Relaxed point defects in AlV4Mn5 (P4/m)

Each is one defect in a periodic cell, named by the atoms that it adds and removes. Nearby atoms may have rearranged, and its site needn't be the most stable one. Unless it was free, the lattice is the bulk crystal's, which may come from another functional.

One V vacancy (Al6Mn30V23, net moment 28.9 μB), relaxed in r2SCAN:
59
Lattice="-6.6889 -6.6889 0 0 6.6889 9.0167 -13.3778 13.3778 18.0334" pbc="T T T"
Mn -5.938 -4.638 1.472
V -8.002 -4.074 2.998
V -5.358 -2.625 3.004
Mn -7.365 -2.041 4.505
Mn -4.646 -0.676 4.495
V -9.321 -1.336 6.013
Al -6.677 0.007 6.019
V -4.058 1.331 5.988
Mn -11.339 -0.669 7.516
Mn -8.759 0.673 7.5
Mn -5.938 2.05 7.544
Mn -3.36 3.285 7.566
V -10.751 1.333 9.017
V -8.003 2.613 9.017
V -5.369 4.094 9.017
V -2.625 5.361 9.017
Al -0.056 6.656 9.017
Mn -12.689 2.058 10.516
Mn -10.023 3.346 10.517
Mn -7.358 4.636 10.521
Mn -4.65 6.02 10.517
Mn -2.07 7.362 10.534
V -14.706 2.625 12.021
V -12.047 4.081 12.016
V -9.311 5.36 12.021
Al -6.71 6.698 12.001
V -4.065 8.021 12.014
Mn -10.027 3.348 13.517
Mn -14.053 4.648 13.528
Mn -11.334 6.013 13.539
Mn -8.731 7.36 13.53
Mn -6.015 8.738 13.51
Mn -10.027 10.037 13.533
V -16 5.36 15.029
Al -13.399 6.698 15.049
V -10.753 8.021 15.036
V -8.002 9.304 15.035
V -5.358 10.752 15.029
Mn -12.689 8.747 16.534
Mn -10.023 10.035 16.533
Mn -7.358 11.325 16.529
Mn -17.974 6.066 16.558
Mn -15.491 7.396 16.579
Al -13.394 6.701 18.033
V -14.675 9.326 18.033
V -12.036 10.767 18.033
V -9.293 12.031 18.033
Mn -16.738 9.974 19.484
Mn -11.285 12.755 19.509
Mn -8.802 14.085 19.488
Mn -14.062 11.313 19.555
V -16.01 12.041 21.037
Al -13.365 13.385 21.031
V -10.747 14.708 21.062
Mn -15.42 14.049 22.537
Mn -12.704 15.427 22.557
V -14.706 16.003 24.045
V -12.047 17.459 24.051
Mn -14.062 18.002 25.529

One Mn vacancy (Al6Mn29V24, net moment 22.6 μB), relaxed in r2SCAN:
59
Lattice="-6.6889 -6.6889 0 0 6.6889 9.0167 -13.3778 13.3778 18.0334" pbc="T T T"
Al -6.664 -6.617 0.062
V -7.986 -4.067 2.975
V -5.369 -2.645 3.003
Mn -7.36 -2.059 4.502
Mn -4.645 -0.692 4.497
V -9.316 -1.325 6.007
Al -6.694 -0.005 5.989
V -4.062 1.33 6.002
Mn -11.334 -0.692 7.525
Mn -8.714 0.682 7.525
Mn -6.013 2.042 7.467
Mn -3.352 3.344 7.518
V -10.752 1.323 9.019
V -7.986 2.622 9.048
V -5.369 4.044 9.019
V -2.622 5.363 9.017
Mn -12.7 2.047 10.519
Mn -10.014 3.332 10.519
Mn -7.371 4.667 10.519
Mn -4.662 5.992 10.519
Mn -2.105 7.347 10.519
V -14.705 2.633 12.02
V -12.043 4.062 12.019
V -9.311 5.362 12.019
Al -6.698 6.692 12.021
V -4.063 8.012 12.02
Mn -10.022 3.344 13.516
Mn -14.05 4.658 13.523
Mn -11.344 6.033 13.515
Mn -8.751 7.372 13.513
Mn -6.011 8.738 13.513
V -16.005 5.364 15.032
V -10.751 8.019 15.036
V -8.016 9.317 15.022
V -5.36 10.752 15.021
Al -13.383 6.684 15.05
Mn -18.033 6.033 16.541
Mn -15.44 7.372 16.542
Mn -12.7 8.738 16.543
Mn -10.022 10.032 16.54
Mn -7.36 11.319 16.537
Al -13.386 6.692 18.035
V -14.705 9.322 18.036
V -12.043 10.751 18.036
V -9.311 12.051 18.037
V -17.467 8.038 18.056
Mn -16.696 10.064 19.536
Mn -14.036 11.346 19.536
Mn -11.283 12.659 19.536
Mn -8.749 14.077 19.536
V -16 12.052 21.039
Al -13.353 13.45 20.977
V -10.778 14.727 21.016
Mn -16.73 10.033 22.538
Mn -15.403 14.06 22.53
Mn -12.702 15.42 22.589
V -14.705 16.006 24.05
V -12.049 17.44 24.051
Mn -14.05 18.036 25.549

One Al vacancy (Al5Mn30V24, net moment 25.4 μB), relaxed in r2SCAN:
59
Lattice="-6.6889 -6.6889 0 0 6.6889 9.0167 -13.3778 13.3778 18.0334" pbc="T T T"
Mn -6.038 -4.706 1.437
V -8.017 -4.069 3.001
V -5.365 -2.639 2.996
Mn -7.374 -2.061 4.491
Mn -4.628 -0.685 4.491
Mn -3.344 3.344 4.508
Al -6.689 0 5.949
V -9.309 -1.328 6.016
V -4.069 1.328 6.016
Mn -11.334 -0.684 7.517
Mn -3.344 3.344 7.511
Mn -8.671 0.651 7.58
Mn -6.038 1.983 7.58
V -10.747 1.31 9.017
V -8.05 2.676 9.017
V -5.379 4.058 9.017
V -2.676 5.328 9.017
Al -6.689 6.689 9.017
Mn -12.694 2.044 10.516
Mn -10.033 3.344 10.522
Mn -7.373 4.645 10.516
Mn -4.645 6.005 10.516
Mn -1.983 7.34 10.454
V -14.701 2.639 12.012
V -12.05 4.069 12.018
V -9.327 5.365 12.012
Al -6.689 6.689 12.013
V -4.05 8.013 12.012
Mn -14.063 4.628 13.543
Mn -11.317 6.004 13.543
Mn -8.75 7.374 13.507
Mn -6.004 8.75 13.507
Mn -10.033 10.033 13.525
V -16.016 5.365 15.038
Al -13.378 6.689 15.038
V -10.739 8.013 15.038
V -8.017 9.309 15.032
V -5.365 10.739 15.038
Mn -15.422 7.373 16.534
Mn -12.694 8.733 16.534
Mn -10.033 10.033 16.528
Mn -7.373 11.334 16.534
Mn -18.084 6.038 16.596
V -17.391 8.05 18.033
V -14.688 9.32 18.033
V -12.017 10.702 18.033
V -9.32 12.068 18.033
Mn -16.722 10.033 19.539
Mn -14.029 11.395 19.47
Mn -11.395 12.727 19.47
Mn -8.733 14.062 19.533
V -15.998 12.05 21.034
V -10.758 14.706 21.034
Al -13.378 13.378 21.101
Mn -15.439 14.063 22.559
Mn -12.693 15.439 22.559
V -12.05 17.446 24.049
V -14.701 16.016 24.054
Mn -14.029 18.084 25.613
